Relaxed surfaces of Ti9N10 (Cmmm)

Miller indices refer to the conventional cell with roughly a = 4.2 Å, b = 21.1 Å, c = 4.2 Å. A slab's termination, or an adsorbate's site, needn't be the most stable one. Unless it was free, the lattice is the bulk crystal's, which may come from another functional.

A (010) slab (10 N and 9 Ti atoms), relaxed in RPBE:
19
Lattice="4.2271 0 0 0 4.2291 0 0 0 23.2787" pbc="T T F"
N 2.114 0 7.3
N 0 2.115 7.301
Ti 0 0 7.444
Ti 2.114 2.115 7.519
N 0 0 9.359
N 2.114 2.115 9.506
Ti 2.114 0 9.699
Ti 0 2.115 9.698
N 2.114 0 11.639
N 0 2.115 11.639
Ti 2.114 2.115 11.639
Ti 2.114 0 13.58
Ti 0 2.115 13.58
N 2.114 2.115 13.773
N 0 0 13.919
Ti 0 0 15.834
Ti 2.114 2.115 15.76
N 2.114 0 15.978
N 0 2.115 15.978

A (010) slab with H added as an adsorbate (1 H, 40 N and 36 Ti atoms), relaxed in RPBE with the first 44 atoms held:
77
Lattice="0 8.4583 0 -8.4542 -4.2291 0 0 0 23.2787" pbc="T T F"
N -4.227 -2.115 6.051
N -6.341 0 6.05
N -2.114 0 6.05
N -4.227 2.115 6.051
N 0 2.115 6.051
N -6.341 4.229 6.05
N -2.114 4.229 6.05
N 0 6.344 6.051
Ti -4.227 0 6.194
Ti 0 0 6.194
Ti -4.227 4.229 6.194
Ti 0 4.229 6.194
Ti -6.341 -2.115 6.269
Ti -6.341 2.115 6.269
Ti -2.114 2.115 6.269
Ti -2.114 6.344 6.269
N -4.227 0 8.109
N 0 0 8.109
N -4.227 4.229 8.109
N 0 4.229 8.109
N -6.341 -2.115 8.256
N -6.341 2.115 8.256
N -2.114 2.115 8.256
N -2.114 6.344 8.256
Ti -4.227 -2.115 8.448
Ti -6.341 0 8.449
Ti -2.114 0 8.449
Ti -4.227 2.115 8.448
Ti 0 2.115 8.448
Ti -6.341 4.229 8.449
Ti -2.114 4.229 8.449
Ti 0 6.344 8.448
Ti -6.341 -2.115 10.389
N -4.227 -2.115 10.389
N -6.341 0 10.389
N -2.114 0 10.389
Ti -6.341 2.115 10.389
N -4.227 2.115 10.389
Ti -2.114 2.115 10.389
N 0 2.115 10.389
N -6.341 4.229 10.389
N -2.114 4.229 10.389
Ti -2.114 6.344 10.389
N 0 6.344 10.389
Ti -8.425 -2.115 12.342
Ti -4.256 -2.115 12.342
Ti -6.341 -0.038 12.345
Ti -2.114 0 12.332
Ti -8.45 2.115 12.334
Ti -4.231 2.115 12.334
Ti -2.114 4.229 12.332
Ti -6.341 4.267 12.345
N -6.341 -2.115 12.485
N -6.341 2.115 12.517
N -2.114 2.115 12.519
N -2.113 6.344 12.519
N -4.226 0 12.668
N -0.001 0 12.668
N -4.226 4.229 12.668
N -0.001 4.229 12.668
Ti -6.341 2.115 14.496
Ti -2.112 2.115 14.501
Ti -2.115 6.344 14.501
Ti -4.226 0 14.582
Ti -0.002 0 14.582
Ti -4.226 4.229 14.582
Ti -0.002 4.229 14.582
N -6.341 0.017 14.69
N -2.114 0 14.716
N -8.451 2.115 14.708
N -4.23 2.115 14.708
N -0.017 2.115 14.694
N -6.341 4.212 14.69
N -2.114 4.229 14.716
N -4.21 6.344 14.694
Ti -6.341 -2.115 14.786
H -6.341 -2.115 16.552

A (010) slab with H added as an adsorbate (1 H, 40 N and 36 Ti atoms), relaxed in RPBE with the first 44 atoms held:
77
Lattice="0 8.4583 0 -8.4542 -4.2291 0 0 0 23.2787" pbc="T T F"
N -4.227 -2.115 6.051
N -6.341 0 6.05
N -2.114 0 6.05
N -4.227 2.115 6.051
N 0 2.115 6.051
N -6.341 4.229 6.05
N -2.114 4.229 6.05
N 0 6.344 6.051
Ti -4.227 0 6.194
Ti 0 0 6.194
Ti -4.227 4.229 6.194
Ti 0 4.229 6.194
Ti -6.341 -2.115 6.269
Ti -6.341 2.115 6.269
Ti -2.114 2.115 6.269
Ti -2.114 6.344 6.269
N -4.227 0 8.109
N 0 0 8.109
N -4.227 4.229 8.109
N 0 4.229 8.109
N -6.341 -2.115 8.256
N -6.341 2.115 8.256
N -2.114 2.115 8.256
N -2.114 6.344 8.256
Ti -4.227 -2.115 8.448
Ti -6.341 0 8.449
Ti -2.114 0 8.449
Ti -4.227 2.115 8.448
Ti 0 2.115 8.448
Ti -6.341 4.229 8.449
Ti -2.114 4.229 8.449
Ti 0 6.344 8.448
Ti -6.341 -2.115 10.389
N -4.227 -2.115 10.389
N -6.341 0 10.389
N -2.114 0 10.389
Ti -6.341 2.115 10.389
N -4.227 2.115 10.389
Ti -2.114 2.115 10.389
N 0 2.115 10.389
N -6.341 4.229 10.389
N -2.114 4.229 10.389
Ti -2.114 6.344 10.389
N 0 6.344 10.389
Ti -8.446 -2.12 12.337
Ti -4.236 -2.119 12.337
Ti -6.341 0 12.348
Ti -2.107 0 12.332
Ti -8.446 2.12 12.337
Ti -4.236 2.119 12.337
Ti -6.341 4.229 12.252
Ti -2.121 4.229 12.332
N -6.341 -2.122 12.542
N -6.341 2.122 12.542
N -2.114 2.114 12.517
N -2.114 6.344 12.517
N -4.219 0 12.667
N -8.43 4.229 12.698
N -4.252 4.229 12.698
N -0.009 4.229 12.667
Ti -6.341 -2.027 14.546
Ti -6.341 2.027 14.546
Ti -2.114 2.115 14.504
Ti -2.114 6.344 14.504
Ti -4.196 0 14.583
Ti -0.075 0 14.616
Ti -4.153 4.229 14.616
Ti -0.032 4.229 14.582
N -8.45 -2.12 14.732
N -6.342 0 14.742
N -2.102 0 14.738
N -8.45 2.12 14.732
N -4.232 2.12 14.732
N -2.126 4.229 14.739
N -4.232 6.338 14.732
N -6.34 4.229 15.224
H -6.342 4.229 16.257
